Relaxed point defects in CuZr2N3 (R-3m)

Each is one defect in a periodic cell, named by the atoms that it adds and removes. Nearby atoms may have rearranged, and its site needn't be the most stable one. Unless it was free, the lattice is the bulk crystal's, which may come from another functional.

One N vacancy (Cu9N26Zr18, charge +3), loosely relaxed in r2SCAN:
53
Lattice="-1.6597 -4.7911 8.3155 -3.3194 -3.8329 -8.3155 4.979 -8.6239 0" pbc="T T T"
N 1.651 -12.451 -8.291
N 1.632 -10.469 -5.98
N 0 -7.674 -5.997
N -1.679 -4.776 -5.994
Cu 0.005 -13.216 -4.155
Cu -1.577 -10.586 -4.173
Cu 1.493 -10.647 -4.155
Cu -0.221 -7.683 -4.17
Cu -3.075 -7.559 -4.213
Cu -1.66 -4.773 -4.157
N -3.386 -7.664 -2.385
N -0.043 -13.394 -2.322
N -1.708 -10.512 -2.329
N 1.621 -10.516 -2.321
N -0.013 -7.63 -2.339
N -1.69 -4.773 -2.322
Zr -1.708 -12.417 -1.491
Zr 1.624 -12.437 -1.466
Zr -0.058 -9.561 -1.489
Zr -1.702 -6.716 -1.513
Zr 1.677 -6.717 -1.504
Zr -0.012 -3.791 -1.512
Zr -0.036 -15.293 -1.425
Zr 3.267 -9.568 -1.422
Zr -3.331 -9.575 -1.333
N -1.655 -14.336 0.023
N 1.616 -14.313 0.041
N 3.247 -11.49 0.041
N -1.695 -8.607 -0.019
N 1.631 -8.645 0.024
N -0.059 -5.714 0.003
N 1.628 -2.849 -0.017
N 0.001 -11.5 0.054
Zr -1.529 -4.865 1.205
Zr -0.181 -13.477 1.254
Zr 1.623 -10.35 1.253
Zr -1.678 -10.528 1.45
Zr -0.044 -7.655 1.455
Zr 3.307 -7.657 1.512
Zr -3.361 -7.639 1.454
Zr 1.631 -4.757 1.454
Zr -0.041 -1.892 1.453
N 0.007 -9.575 2.318
N 3.246 -9.592 2.334
N 1.629 -6.688 2.304
N -1.679 -6.645 2.3
N -0.061 -3.846 2.299
Cu -0.104 -9.379 4.144
Cu -1.637 -6.979 4.101
Cu -1.813 -4.708 4.985
N -1.696 -6.65 5.93
N 1.657 -12.454 5.955
N -0.037 -9.588 5.975

One N vacancy (Cu9N26Zr18, charge -3, atomic moments summing to 1.3 μB), loosely relaxed in r2SCAN:
53
Lattice="-1.6597 -4.7911 8.3155 -3.3194 -3.8329 -8.3155 4.979 -8.6239 0" pbc="T T T"
N 1.642 -12.447 -8.277
N 1.668 -10.541 -5.976
N -0.011 -7.667 -5.972
N -1.644 -4.795 -6.008
Cu 1.834 -10.222 -4.155
Cu 0.296 -7.767 -4.156
Cu -1.64 -4.746 -4.174
N -0.004 -13.427 -2.323
N -1.684 -10.531 -2.336
N 1.67 -10.536 -2.327
N -3.34 -7.68 -2.338
N 0.003 -7.669 -2.331
N -1.67 -4.783 -2.336
Zr -3.32 -9.585 -1.456
Zr -0.014 -15.322 -1.408
Zr -1.636 -12.468 -1.393
Zr 0.014 -9.612 -1.387
Zr 3.302 -9.577 -1.419
Zr -1.68 -6.694 -1.414
Zr 1.655 -6.718 -1.44
Zr -0.025 -3.839 -1.425
Zr 1.643 -12.454 -1.308
N -1.662 -14.359 0.002
N -0.021 -11.481 -0.024
N -1.648 -8.606 0.003
N 1.651 -8.622 0.001
N -3.29 -5.783 -0.007
N -0.004 -5.748 -0.024
N -1.627 -2.881 0.001
N 1.653 -2.894 0.01
Zr 0.034 -13.37 1.409
Zr -1.623 -10.554 1.408
Zr 1.639 -10.555 1.425
Zr -3.315 -7.65 1.436
Zr -0.006 -7.658 1.419
Zr -1.68 -4.779 1.421
Zr 1.665 -4.773 1.437
Zr 0.005 -1.911 1.433
Zr 3.338 -7.669 1.456
N -0.006 -9.56 2.339
N 3.333 -9.589 2.341
N -1.65 -6.719 2.331
N 1.66 -6.704 2.31
N 0.004 -3.826 2.331
Cu 1.693 -12.44 3.971
Cu 1.623 -6.691 4.145
Cu -0.345 -3.903 4.149
Cu 3.068 -9.898 4.162
Cu 0.24 -9.775 4.157
Cu -1.795 -6.435 4.15
N 1.665 -12.46 5.969
N 0.005 -9.587 5.986
N -1.662 -6.693 5.984

One N vacancy (Cu9N26Zr18, charge +1), loosely relaxed in r2SCAN:
53
Lattice="-1.6597 -4.7911 8.3155 -3.3194 -3.8329 -8.3155 4.979 -8.6239 0" pbc="T T T"
N -1.662 -6.708 -8.304
N 1.653 -10.526 -5.985
N 0.012 -7.677 -5.983
N -1.655 -4.791 -5.981
Cu 1.739 -10.326 -4.154
Cu 0.283 -7.726 -4.155
Cu -1.618 -10.569 -4.146
Cu -1.686 -4.77 -4.146
N -0.006 -13.414 -2.319
N -1.664 -10.538 -2.307
N 1.656 -10.537 -2.319
N -3.326 -7.667 -2.316
N 0.016 -7.656 -2.32
N -1.665 -4.788 -2.308
Zr -0.012 -15.345 -1.468
Zr 3.325 -9.564 -1.469
Zr -1.661 -12.456 -1.45
Zr 1.66 -12.457 -1.41
Zr -3.32 -9.581 -1.405
Zr -0.001 -9.58 -1.45
Zr -1.658 -6.714 -1.449
Zr 1.683 -6.72 -1.442
Zr 0.008 -3.831 -1.45
N -1.633 -14.363 0.027
N 1.659 -14.345 0.038
N 0.027 -11.514 0.042
N 3.294 -11.511 0.038
N 1.665 -8.651 0.028
N -1.658 -8.621 0.01
N 4.97 -8.619 0.006
N -0.043 -5.723 0.037
Zr -0.063 -13.452 1.389
Zr -1.662 -10.538 1.445
Zr 1.662 -10.467 1.387
Zr -3.326 -7.657 1.448
Zr 3.322 -7.665 1.446
Zr -1.593 -4.827 1.383
Zr -0.008 -1.912 1.449
Zr -0.012 -7.669 1.462
Zr 1.657 -4.777 1.46
N 0.017 -9.584 2.331
N 3.305 -9.58 2.331
N -1.656 -6.694 2.332
N 1.66 -6.706 2.328
N -0.008 -3.841 2.333
Cu 1.592 -12.414 3.897
Cu 0.193 -9.794 4.159
Cu 3.167 -9.749 4.162
Cu -1.783 -6.564 4.164
Cu -0.189 -3.806 4.164
N 1.646 -12.448 5.9
N 0 -9.601 5.995
N -1.662 -6.701 6

One N vacancy (Cu9N26Zr18, charge -1), loosely relaxed in r2SCAN:
53
Lattice="-1.6597 -4.7911 8.3155 -3.3194 -3.8329 -8.3155 4.979 -8.6239 0" pbc="T T T"
N 1.671 -10.526 -5.981
N 0.025 -7.652 -5.978
N -1.658 -4.79 -5.999
Cu 1.749 -10.232 -4.152
Cu 0.285 -7.798 -4.151
Cu -1.667 -4.767 -4.161
N 0.006 -13.418 -2.32
N -1.673 -10.533 -2.347
N 1.663 -10.546 -2.322
N -3.332 -7.669 -2.34
N 0.015 -7.662 -2.32
N -1.67 -4.786 -2.32
Zr -3.317 -9.585 -1.452
Zr -0.014 -15.34 -1.427
Zr -1.64 -12.457 -1.434
Zr 1.668 -12.463 -1.381
Zr 0.007 -9.601 -1.433
Zr 3.316 -9.571 -1.423
Zr -1.665 -6.714 -1.437
Zr 1.672 -6.718 -1.407
Zr 0.002 -3.832 -1.434
N -1.636 -14.36 0.031
N -0.013 -11.486 -0.009
N -1.654 -8.613 -0.009
N 1.657 -8.644 0.03
N 4.962 -8.614 0.022
N -3.298 -5.755 0.01
N 0.001 -5.749 0.012
N -1.643 -2.885 0.009
N 1.655 -2.883 -0.006
Zr -0.02 -13.412 1.429
Zr -1.668 -10.531 1.426
Zr 1.651 -10.517 1.43
Zr -3.324 -7.655 1.422
Zr -0.017 -7.668 1.435
Zr 3.332 -7.669 1.45
Zr 1.658 -4.77 1.438
Zr -0.008 -1.913 1.417
Zr -1.674 -4.778 1.465
N 0 -9.604 2.337
N 3.318 -9.594 2.335
N -1.667 -6.709 2.326
N 1.655 -6.702 2.302
N -0.002 -3.826 2.326
Cu 1.708 -12.486 3.979
Cu 1.629 -6.697 4.136
Cu -1.751 -6.409 4.148
Cu -0.321 -3.925 4.146
Cu 3.089 -9.807 4.163
Cu 0.252 -9.744 4.164
N 1.665 -12.461 5.965
N 0.007 -9.597 5.996
N -1.666 -6.696 5.979

One N vacancy (Cu9N26Zr18, charge -2, atomic moments summing to 0.7 μB), loosely relaxed in r2SCAN:
53
Lattice="-1.6597 -4.7911 8.3155 -3.3194 -3.8329 -8.3155 4.979 -8.6239 0" pbc="T T T"
N 1.653 -12.449 -8.294
N 1.668 -10.525 -5.986
N 0.038 -7.648 -5.979
N -1.65 -4.787 -5.997
Cu 1.819 -10.215 -4.16
Cu 0.315 -7.788 -4.154
Cu -1.639 -4.736 -4.158
N 0.004 -13.425 -2.33
N 1.662 -10.55 -2.333
N -1.676 -10.537 -2.346
N -3.339 -7.672 -2.336
N 0.007 -7.667 -2.327
N -1.671 -4.792 -2.318
Zr -3.327 -9.594 -1.46
Zr -0.029 -15.347 -1.429
Zr -1.655 -12.478 -1.438
Zr 1.646 -12.468 -1.366
Zr 0.004 -9.605 -1.422
Zr 3.296 -9.589 -1.416
Zr -1.676 -6.713 -1.414
Zr 1.65 -6.724 -1.404
Zr -0.023 -3.842 -1.408
N -1.636 -14.347 0.02
N -0.022 -11.482 -0.017
N -1.641 -8.613 -0.001
N 1.652 -8.641 0.024
N -3.283 -5.761 0.006
N -0.006 -5.747 0.009
N -1.643 -2.882 0.002
N 1.662 -2.887 0.002
Zr -0.008 -13.405 1.42
Zr -1.652 -10.524 1.405
Zr 1.662 -10.525 1.429
Zr -0.011 -7.659 1.431
Zr 3.34 -7.666 1.445
Zr -3.308 -7.646 1.434
Zr -1.683 -4.762 1.436
Zr 1.662 -4.756 1.444
Zr 0.005 -1.902 1.425
N 0.004 -9.605 2.336
N 3.33 -9.581 2.334
N -1.657 -6.712 2.335
N 1.666 -6.697 2.3
N 0.008 -3.815 2.331
Cu 1.673 -12.433 3.989
Cu 1.614 -6.688 4.135
Cu -0.325 -3.903 4.149
Cu 3.06 -9.88 4.155
Cu 0.266 -9.769 4.162
Cu -1.79 -6.455 4.154
N 1.658 -12.464 5.975
N -0.006 -9.598 5.991
N -1.668 -6.698 5.984

One N vacancy (Cu9N26Zr18, charge -4, atomic moments summing to 0.7 μB), loosely relaxed in r2SCAN:
53
Lattice="-1.6597 -4.7911 8.3155 -3.3194 -3.8329 -8.3155 4.979 -8.6239 0" pbc="T T T"
N 1.646 -12.443 -8.279
N 1.664 -10.529 -5.988
N 0.005 -7.677 -5.959
N -1.647 -4.789 -6.005
Cu 1.861 -10.207 -4.172
Cu -1.613 -4.735 -4.171
Cu 0.326 -7.771 -4.147
N 1.665 -10.529 -2.351
N -0.013 -13.439 -2.347
N -1.693 -10.529 -2.337
N -3.349 -7.682 -2.338
N 0.003 -7.671 -2.331
N -1.661 -4.8 -2.337
Zr -3.326 -9.591 -1.464
Zr -0.029 -15.323 -1.424
Zr -1.633 -12.474 -1.388
Zr 0.009 -9.63 -1.355
Zr 3.279 -9.595 -1.429
Zr -1.689 -6.697 -1.399
Zr 1.637 -6.719 -1.43
Zr -0.049 -3.847 -1.411
Zr 1.608 -12.451 -1.279
N -1.649 -14.346 0.01
N -0.038 -11.48 -0.021
N -1.646 -8.598 0.017
N 1.65 -8.633 0.015
N -3.274 -5.792 0.004
N -0.017 -5.747 -0.01
N -1.628 -2.884 -0.002
N 1.66 -2.894 0.02
Zr 0.026 -13.359 1.365
Zr -1.597 -10.552 1.376
Zr 1.632 -10.558 1.395
Zr -0.008 -7.655 1.425
Zr -3.298 -7.644 1.434
Zr -1.677 -4.764 1.401
Zr 1.673 -4.754 1.447
Zr 0.021 -1.903 1.428
Zr 3.353 -7.675 1.457
N 3.336 -9.589 2.328
N -1.644 -6.706 2.339
N 1.669 -6.7 2.304
N 0.004 -3.822 2.332
N 0.014 -9.561 2.353
Cu 1.695 -12.431 3.98
Cu 3.059 -9.923 4.142
Cu 1.602 -6.682 4.143
Cu -0.355 -3.91 4.148
Cu 0.26 -9.783 4.17
Cu -1.811 -6.437 4.156
N 1.659 -12.464 5.975
N -0.006 -9.588 5.993
N -1.664 -6.692 5.986

One Cu vacancy (Cu8N27Zr18, charge -1), loosely relaxed in r2SCAN:
53
Lattice="-1.6597 -4.7911 8.3155 -3.3194 -3.8329 -8.3155 4.979 -8.6239 0" pbc="T T T"
N 1.662 -10.551 -5.996
N -0.003 -7.666 -5.994
N -1.657 -4.792 -6
Cu 0.087 -13.281 -4.16
Cu 1.584 -10.682 -4.159
Cu -3.15 -7.668 -4.16
Cu -0.164 -7.664 -4.158
Cu -1.665 -4.79 -4.156
N -0.003 -13.405 -2.322
N -1.664 -10.54 -2.318
N 1.649 -10.545 -2.322
N -3.316 -7.667 -2.325
N -0.012 -7.669 -2.324
N -1.667 -4.788 -2.315
Zr -0.034 -15.355 -1.459
Zr 3.322 -9.541 -1.459
Zr 1.697 -6.73 -1.455
Zr -1.659 -12.462 -1.426
Zr 1.661 -12.459 -1.432
Zr -3.322 -9.582 -1.441
Zr 0.004 -9.582 -1.426
Zr -1.657 -6.71 -1.424
Zr 0.004 -3.835 -1.423
N -0.01 -11.493 0.009
N -1.659 -8.622 -0.001
N 1.65 -8.624 -0.012
N -3.316 -5.757 0.011
N -0.002 -5.749 0
N -1.651 -2.874 0.009
N 1.659 -2.876 -0.001
Zr -1.657 -10.541 1.44
Zr -3.321 -7.66 1.423
Zr -0.003 -7.663 1.421
Zr 3.317 -7.664 1.43
Zr 1.656 -4.79 1.422
Zr -0.006 -1.917 1.424
Zr 0.034 -13.393 1.457
Zr 1.658 -10.582 1.457
Zr -1.699 -4.767 1.455
N 1.658 -12.455 2.302
N 0 -9.578 2.322
N 3.33 -9.577 2.319
N -1.655 -6.717 2.322
N 1.667 -6.711 2.314
N 0.012 -3.831 2.322
Cu -0.088 -9.439 4.157
Cu -1.57 -6.855 4.156
Cu 1.659 -6.707 4.155
N 1.659 -12.457 6.014
N -0.005 -9.573 5.991
N -1.659 -6.712 5.991
N 1.656 -10.532 8.303
N -1.65 -4.797 8.305

One Zr vacancy (Cu9N27Zr17, charge -4), relaxed in r2SCAN:
53
Lattice="-1.6597 -4.7911 8.3155 -3.3194 -3.8329 -8.3155 4.979 -8.6239 0" pbc="T T T"
N -3.297 -3.846 -8.266
N -1.657 -6.676 -8.248
N 1.636 -10.524 -6.015
N 0.01 -7.706 -5.976
N -1.67 -4.784 -5.972
Cu -1.63 -10.561 -4.179
Cu 1.624 -10.45 -4.19
Cu -1.545 -4.847 -4.165
Cu -3.28 -7.673 -4.148
Cu 0.047 -7.666 -4.13
N -0.152 -13.505 -2.39
N 1.661 -10.364 -2.392
N -1.509 -4.878 -2.37
N -1.679 -10.529 -2.333
N -3.318 -7.69 -2.312
N -0.009 -7.67 -2.286
Zr 0.043 -15.268 -1.458
Zr -1.575 -12.463 -1.451
Zr 0.05 -9.65 -1.451
Zr 3.285 -9.649 -1.459
Zr 1.666 -6.71 -1.473
Zr -3.304 -9.588 -1.362
Zr -1.685 -6.639 -1.443
Zr -0.071 -3.842 -1.444
N -1.644 -14.357 -0.002
N 1.653 -8.647 -0.003
N -0.022 -5.737 0.008
N -0.123 -11.429 0.087
N -1.686 -8.644 0.067
N -3.322 -5.886 0.081
N -1.543 -2.805 0.081
Zr 0.025 -13.403 1.314
Zr 1.664 -10.567 1.317
Zr -1.686 -4.774 1.322
Zr -3.318 -7.656 1.441
Zr -0.02 -7.673 1.422
Zr 3.334 -7.675 1.403
Zr 1.656 -4.769 1.42
Zr -0.007 -1.92 1.438
Zr -1.651 -10.544 1.471
N 1.661 -12.457 2.281
N 0.04 -9.57 2.341
N 3.294 -9.569 2.302
N -1.632 -6.682 2.332
N 1.665 -6.71 2.292
N -0.006 -3.868 2.333
Cu 1.608 -12.435 4.141
Cu 3.221 -9.589 4.127
Cu 0.025 -9.621 4.186
Cu -1.643 -6.734 4.168
N 1.659 -12.457 5.997
N -0.001 -9.573 6.031
N -1.638 -6.696 6.004

One Zr vacancy (Cu9N27Zr17, charge -3, atomic moments summing to 0.8 μB), loosely relaxed in r2SCAN:
53
Lattice="-1.6597 -4.7911 8.3155 -3.3194 -3.8329 -8.3155 4.979 -8.6239 0" pbc="T T T"
N -1.662 -6.678 -8.254
N -3.294 -3.847 -8.266
N 1.642 -10.522 -6.015
N 0.018 -7.697 -5.978
N -1.66 -4.789 -5.941
Cu -1.634 -10.553 -4.177
Cu 1.578 -10.398 -4.194
Cu -3.278 -7.723 -4.146
Cu 0.077 -7.713 -4.132
Cu -1.622 -4.805 -4.145
N -0.149 -13.507 -2.4
N 1.666 -10.365 -2.4
N -1.53 -4.865 -2.386
N -1.677 -10.53 -2.334
N -3.311 -7.688 -2.313
N -0.023 -7.661 -2.29
Zr 0.034 -15.275 -1.464
Zr -1.573 -12.462 -1.458
Zr 0.05 -9.654 -1.456
Zr 3.288 -9.64 -1.462
Zr 1.66 -6.708 -1.469
Zr -3.306 -9.587 -1.371
Zr -1.693 -6.684 -1.414
Zr -0.036 -3.813 -1.414
N -1.639 -14.364 -0.004
N 1.661 -8.648 -0.005
N -0.015 -5.741 0.005
N -0.13 -11.425 0.077
N -1.687 -8.636 0.06
N -3.306 -5.892 0.076
N -1.528 -2.815 0.078
Zr 0.027 -13.404 1.321
Zr 1.664 -10.567 1.324
Zr -1.678 -4.78 1.337
Zr -1.646 -10.548 1.448
Zr -0.009 -7.676 1.429
Zr 3.339 -7.676 1.401
Zr -3.319 -7.642 1.439
Zr 1.665 -4.777 1.429
Zr -0.017 -1.927 1.438
N 1.663 -12.457 2.277
N 0.035 -9.581 2.338
N 3.296 -9.575 2.3
N -1.631 -6.689 2.335
N 1.672 -6.713 2.294
N 0 -3.866 2.334
Cu 1.584 -12.422 4.136
Cu 3.154 -9.582 4.122
Cu 0.072 -9.621 4.185
Cu -1.59 -6.716 4.17
N 1.655 -12.455 5.992
N -0.016 -9.565 6.027
N -1.636 -6.704 6.003

One interstitial N atom (Cu9N28Zr18, charge +1), loosely relaxed in r2SCAN:
55
Lattice="-1.6597 -4.7911 8.3155 -3.3194 -3.8329 -8.3155 4.979 -8.6239 0" pbc="T T T"
N 1.656 -12.459 -8.303
N -0.006 -9.576 -8.302
N 1.758 -10.497 -6.001
N -0.001 -7.668 -5.996
N -1.66 -4.791 -6.01
N -0.005 -11.505 -4.556
Cu -1.597 -10.593 -4.168
Cu 1.573 -10.546 -4.163
Cu 0.003 -7.567 -4.16
Cu -1.54 -4.869 -4.181
N -0.015 -13.427 -2.32
N -1.674 -10.535 -2.322
N 1.659 -10.531 -2.319
N -3.339 -7.667 -2.332
N 0 -7.673 -2.325
N -1.673 -4.787 -2.35
Zr -1.665 -6.702 -1.463
Zr -0.009 -3.837 -1.463
Zr -0.009 -15.342 -1.402
Zr -1.669 -12.463 -1.41
Zr 1.667 -12.466 -1.421
Zr -3.331 -9.578 -1.432
Zr 0.001 -9.576 -1.407
Zr 3.318 -9.572 -1.404
Zr 1.657 -6.71 -1.42
N -0.001 -11.503 -0.005
N -1.657 -8.621 -0.013
N 1.651 -8.625 0.016
N -3.309 -5.741 -0.019
N -0.01 -5.746 -0.015
N -1.664 -2.892 -0.02
Zr 0.001 -13.395 1.418
Zr 1.638 -10.559 1.413
Zr -1.665 -10.54 1.443
Zr -3.299 -7.672 1.393
Zr -0.026 -7.669 1.397
Zr -1.653 -4.797 1.436
Zr 1.649 -4.771 1.394
Zr 0.015 -1.936 1.393
Zr 3.318 -7.666 1.536
N 1.665 -12.461 2.329
N 3.325 -9.694 2.311
N 0.001 -9.583 2.319
N -1.66 -6.716 2.312
N 1.575 -6.66 2.311
N 0.006 -3.834 2.309
Cu 3.268 -9.52 4.15
Cu -1.635 -6.702 4.15
Cu -0.006 -3.843 4.146
Cu 1.674 -12.456 4.168
Cu -0.08 -9.629 4.154
N 1.657 -12.457 6.004
N 0.002 -9.585 5.991
N -1.672 -6.694 5.986
N -0.003 -7.672 8.304

One interstitial N atom (Cu9N28Zr18, charge +3), loosely relaxed in r2SCAN:
55
Lattice="-1.6597 -4.7911 8.3155 -3.3194 -3.8329 -8.3155 4.979 -8.6239 0" pbc="T T T"
N 1.698 -10.567 -5.979
N 0.021 -7.707 -6.012
N -1.624 -4.83 -5.975
Cu -1.589 -10.472 -4.197
Cu 0.065 -7.619 -4.182
Cu 1.817 -10.49 -4.148
Cu -3.272 -7.696 -4.147
Cu -1.502 -4.788 -4.141
N -1.632 -10.441 -2.382
N -0.008 -13.452 -2.283
N 1.68 -10.55 -2.313
N -3.221 -7.716 -2.348
N 0.025 -7.676 -2.339
N -1.643 -4.819 -2.31
Zr -1.645 -12.329 -1.629
Zr 0.158 -15.409 -1.539
Zr 1.627 -6.756 -1.518
Zr 1.688 -12.469 -1.428
Zr -3.321 -9.629 -1.366
Zr 0.051 -9.584 -1.398
Zr 3.341 -9.609 -1.401
Zr -1.596 -6.711 -1.387
Zr 0.009 -3.841 -1.425
N -1.898 -13.84 -0.025
N -3.332 -11.459 -0.007
N 0.026 -11.501 -0.017
N -4.911 -8.704 0.022
N 1.69 -8.661 0.029
N -1.614 -8.632 0.024
N 3.605 -6.319 0.04
N -3.296 -5.785 0.003
N 0.031 -5.759 0.016
N -1.654 -2.914 -0.009
Zr -1.628 -10.561 1.421
Zr 1.666 -10.579 1.409
Zr 0.024 -7.7 1.444
Zr -1.664 -4.829 1.406
Zr 0.055 -1.915 1.38
Zr 0.084 -13.41 1.529
Zr -3.272 -7.703 1.451
Zr 3.365 -7.841 1.633
Zr 1.554 -4.758 1.55
N 0.032 -9.617 2.324
N -1.62 -6.719 2.33
N 1.724 -6.717 2.293
N 1.69 -12.49 2.352
N 3.348 -9.724 2.394
N -0.039 -3.822 2.369
Cu 1.634 -12.57 4.194
Cu -0.116 -9.664 4.156
Cu 3.311 -9.676 4.207
Cu -1.761 -6.75 4.164
N 1.694 -12.462 6.024
N 0.015 -9.599 5.987
N -1.643 -6.716 5.996

One interstitial N atom (Cu9N28Zr18, charge -1), loosely relaxed in r2SCAN:
55
Lattice="-1.6597 -4.7911 8.3155 -3.3194 -3.8329 -8.3155 4.979 -8.6239 0" pbc="T T T"
N 0.037 -7.663 -5.971
N -1.631 -4.762 -5.971
N 1.462 -10.662 -5.859
Cu 0.049 -13.351 -4.166
Cu -1.583 -10.526 -4.165
Cu -0.041 -7.632 -4.137
Cu -1.68 -4.818 -4.132
Cu 1.09 -10.91 -4.011
N 0.008 -13.404 -2.317
N 1.649 -10.55 -2.289
N -1.652 -10.534 -2.316
N -3.303 -7.651 -2.313
N -0.007 -7.652 -2.305
N -1.659 -4.786 -2.295
Zr 3.338 -9.583 -1.461
Zr 1.684 -6.693 -1.468
Zr 0.012 -15.324 -1.423
Zr 1.662 -12.45 -1.392
Zr -1.641 -12.449 -1.412
Zr -3.31 -9.567 -1.426
Zr 0.013 -9.575 -1.416
Zr -1.651 -6.7 -1.4
Zr 0.012 -3.824 -1.436
N 1.696 -8.601 -0.056
N 1.651 -14.383 0.032
N -3.289 -11.484 0.001
N 0.01 -11.498 0.016
N -1.641 -8.603 0.016
N 0.044 -5.724 -0.033
N -1.615 -2.854 -0.034
Zr 1.684 -10.514 1.407
Zr 0.033 -7.655 1.392
Zr 3.305 -7.67 1.369
Zr 1.694 -4.79 1.422
Zr 0.03 -1.888 1.42
Zr 0.061 -13.438 1.521
Zr -1.638 -10.529 1.452
Zr -3.304 -7.594 1.516
Zr -1.622 -4.775 1.472
N 1.776 -12.33 2.298
N 0.028 -9.57 2.303
N 3.35 -9.588 2.297
N -1.483 -6.679 2.305
N 1.672 -6.689 2.299
N 0.051 -3.809 2.319
N 0.958 -14.778 2.906
Cu 1.859 -12.424 4.138
Cu 0.02 -9.587 4.14
Cu -1.497 -6.542 4.145
Cu -0.054 -3.871 4.16
N 1.685 -12.445 5.972
N 0.018 -9.558 5.977
N -1.633 -6.697 5.977
N 1.668 -10.532 8.292
N -1.65 -4.793 8.294

One interstitial N atom (Cu9N28Zr18, charge -3), loosely relaxed in r2SCAN:
55
Lattice="-1.6597 -4.7911 8.3155 -3.3194 -3.8329 -8.3155 4.979 -8.6239 0" pbc="T T T"
N -0.014 -9.54 -8.297
N 1.845 -10.437 -6.025
N 0.006 -7.661 -6.007
N -1.654 -4.796 -6.031
N 0.018 -11.509 -4.437
Cu -0.001 -7.63 -4.169
Cu -1.654 -4.791 -4.2
Cu 1.699 -10.526 -4.141
N -1.676 -4.787 -2.369
N -0.013 -13.45 -2.261
N -1.685 -10.532 -2.265
N 1.681 -10.517 -2.261
N 0.009 -7.664 -2.328
N -3.329 -7.64 -2.344
Zr 1.66 -12.461 -1.455
Zr -3.336 -9.578 -1.484
Zr -1.668 -6.71 -1.451
Zr -0.005 -3.832 -1.458
Zr -0.02 -15.348 -1.416
Zr -1.66 -12.461 -1.423
Zr -0.002 -9.589 -1.422
Zr 3.321 -9.563 -1.417
Zr 1.658 -6.714 -1.374
N -0.029 -5.735 -0.064
N -1.648 -2.918 -0.052
N -0.031 -11.482 -0.024
N -4.947 -8.648 -0.007
N -1.661 -8.621 -0.039
N 1.615 -8.637 0.021
N -3.277 -5.74 -0.05
Zr 0.011 -13.411 1.399
Zr 1.662 -10.553 1.398
Zr -1.662 -10.543 1.41
Zr -3.307 -7.664 1.375
Zr -0.005 -7.665 1.402
Zr -1.661 -4.79 1.389
Zr 1.654 -4.789 1.399
Zr 0.001 -1.932 1.374
Zr 3.328 -7.671 1.903
N 1.676 -12.467 2.298
N 3.323 -9.796 2.294
N -0.003 -9.595 2.307
N -1.656 -6.696 2.281
N 1.488 -6.609 2.305
N -0.009 -3.844 2.283
Cu 1.663 -12.46 4.149
Cu -0.046 -9.591 4.146
Cu -1.633 -6.694 4.123
Cu -0.031 -3.854 4.125
Cu 3.33 -9.626 4.176
Cu 1.64 -6.713 4.184
N 1.622 -12.439 6.006
N -0.001 -9.599 5.986
N -1.692 -6.72 5.969
N -0.006 -7.671 8.281

One interstitial N atom (Cu9N28Zr18, charge +2, atomic moments summing to 0.7 μB), loosely relaxed in r2SCAN:
55
Lattice="-1.6597 -4.7911 8.3155 -3.3194 -3.8329 -8.3155 4.979 -8.6239 0" pbc="T T T"
N 0.324 -10.145 -8.288
N -3.258 -3.914 -8.288
N 1.695 -10.558 -5.979
N 0.029 -7.708 -6.013
N -1.627 -4.825 -5.98
Cu -1.591 -10.453 -4.185
Cu 0.04 -7.668 -4.182
Cu 1.799 -10.488 -4.145
Cu -3.276 -7.696 -4.147
Cu -1.506 -4.789 -4.144
N -1.634 -10.446 -2.364
N 0.009 -13.455 -2.294
N 1.691 -10.546 -2.31
N -3.205 -7.724 -2.34
N 0.027 -7.679 -2.337
N -1.635 -4.817 -2.311
Zr 0.155 -15.414 -1.559
Zr -1.626 -12.351 -1.632
Zr 1.621 -6.763 -1.494
Zr 1.699 -12.465 -1.43
Zr -3.315 -9.614 -1.37
Zr 0.047 -9.595 -1.406
Zr 3.356 -9.604 -1.402
Zr -1.606 -6.715 -1.392
Zr 0.02 -3.84 -1.425
N -1.932 -13.85 -0.017
N -3.329 -11.459 -0.009
N 0.027 -11.51 -0.022
N 1.689 -8.657 0.032
N -1.615 -8.637 0.028
N -3.291 -5.779 -0.007
N 0.025 -5.762 0.022
N -1.651 -2.903 -0.01
Zr -1.641 -10.562 1.415
Zr 1.664 -10.571 1.419
Zr -3.286 -7.699 1.445
Zr 0.017 -7.702 1.446
Zr -1.658 -4.825 1.41
Zr 0.049 -1.927 1.389
Zr 0.093 -13.404 1.505
Zr 3.344 -7.817 1.64
Zr 1.56 -4.754 1.573
N 1.686 -12.487 2.347
N 0.023 -9.62 2.324
N -1.628 -6.724 2.328
N 1.709 -6.714 2.308
N 3.345 -9.72 2.378
N -0.057 -3.817 2.36
Cu 1.664 -12.502 4.191
Cu -0.099 -9.681 4.158
Cu 3.322 -9.711 4.199
Cu -1.755 -6.754 4.164
N 1.686 -12.46 6.022
N 0.017 -9.608 5.991
N -1.638 -6.716 5.998
